Relaxed point defects in Ag2Ga2Te3S (C2)

Each is one defect in a periodic cell, named by the atoms that it adds and removes. Nearby atoms may have rearranged, and its site needn't be the most stable one. Unless it was free, the lattice is the bulk crystal's, which may come from another functional.

One Ag vacancy (Ag15Ga16S8Te24), relaxed in r2SCAN+rVV10:
63
Lattice="0 -12.5235 0 -10.2215 6.2618 -5.4396 5.4723 -18.7853 -10.8938" pbc="T T T"
Te -2.23 -23.66 -14.914
Te -2.276 -17.386 -14.892
Ga -4.283 -22.172 -14.22
Ga -4.253 -15.83 -14.153
S 0.344 -26.508 -13.602
S 0.365 -20.223 -13.597
S -6.063 -10.886 -13.492
Ga -1.521 -19.007 -12.974
Ga -1.561 -12.788 -12.97
Te -3.502 -20.562 -12.286
Te -3.74 -14.059 -12.309
Ag 0.903 -21.927 -11.797
Ag -5.566 -18.796 -11.789
Ag 0.888 -15.683 -11.805
Te 5.454 -20.656 -10.886
Te -1.049 -17.487 -10.882
Te -7.285 -14.337 -10.891
Te -1.007 -11.247 -10.89
Ag -2.967 -15.554 -10.127
Ag 3.584 -25.059 -9.957
Ag 3.587 -18.754 -9.892
Ag -3.018 -9.506 -9.925
Te -5.068 -11.318 -9.648
Te 1.511 -20.535 -9.46
Te 1.506 -14.282 -9.474
Te -4.967 -4.858 -9.461
Ga -0.509 -19.011 -8.795
Ga -0.503 -12.749 -8.786
Ga -6.922 -9.681 -8.834
Ga -7.013 -3.349 -8.8
S 4.099 -23.364 -8.16
S -2.383 -13.975 -8.186
S -2.384 -7.738 -8.197
S -8.857 -4.598 -8.142
Ga 2.297 -15.906 -7.562
Ga -4.263 -12.717 -7.6
Ga -4.244 -6.504 -7.559
Ga 2.256 -22.112 -7.475
Te 0.248 -17.407 -6.86
Te -6.242 -8.048 -6.887
Te 0.241 -11.141 -6.843
Te -6.233 -1.759 -6.846
Ag -1.843 -15.67 -6.393
Ag -1.844 -9.401 -6.371
Ag -8.298 0.006 -6.361
Ag -8.318 -6.305 -6.329
Te -3.757 -11.247 -5.461
Te 2.737 -14.383 -5.448
Te -3.739 -5.007 -5.446
Te -10.206 -1.857 -5.431
Ag 0.934 -6.352 -4.579
Ag 0.835 -12.549 -4.509
Ag -5.661 -9.404 -4.519
Ag -5.627 -3.136 -4.506
Te -1.247 -14.292 -4.038
Te -1.215 -8.015 -4.033
Ga -3.239 -0.217 -3.352
Ga -3.245 -6.506 -3.338
S 1.381 -17.126 -2.758
Ga -0.501 -9.622 -2.089
Ga -0.472 -3.372 -2.103
Te -2.497 -4.89 -1.411
Te -2.497 1.365 -1.392
